Relaxed crystal structures

In2GeSe (I41/amd), relaxed in r2SCAN+rVV10:
{"group": "I4_1/amd", "origin": 1, "cell": {"a": 5.731, "c": 11.446}, "sites": [["Ge", "4a", 0, 0, 0], ["Se", "4b", 0, 0, 0.5], ["In", "8e", 0, 0, 0.2474]]}

In2GeSe4 (I222), relaxed in r2SCAN+rVV10:
{"group": "I222", "cell": {"a": 7.922, "b": 7.845, "c": 6.526}, "sites": [["In", "2a", 0, 0, 0], ["In", "2d", 0, 0.5, 0], ["Ge", "2b", 0.5, 0, 0], ["Se", "8k", 0.165, 0.6725, 0.276]]}

In2GeSe4 (C2/m), relaxed in r2SCANh:
{"group": "C2/m", "cell": {"a": 14.23, "b": 4.016, "c": 6.79, "beta": 114.52}, "sites": [["In", "4i", 0.2711, 0, 0.2875], ["Ge", "2a", 0, 0, 0], ["Se", "4i", 0.123, 0, 0.4468], ["Se", "4i", 0.3626, 0, 0.0116]]}

In2GeSe4 (I222), relaxed in r2SCANh:
{"group": "I222", "cell": {"a": 8.1, "b": 8.073, "c": 6.538}, "sites": [["In", "2a", 0, 0, 0], ["In", "2d", 0, 0.5, 0], ["Ge", "2b", 0.5, 0, 0], ["Se", "8k", 0.1615, 0.6653, 0.2763]]}

In2BiSe (R-3m), relaxed in r2SCAN+rVV10:
{"group": "R-3m", "cell": {"a": 4.209, "c": 21.386}, "sites": [["Se", "3a", 0, 0, 0], ["Bi", "3b", 0, 0, 0.5], ["In", "6c", 0, 0, 0.2543]]}
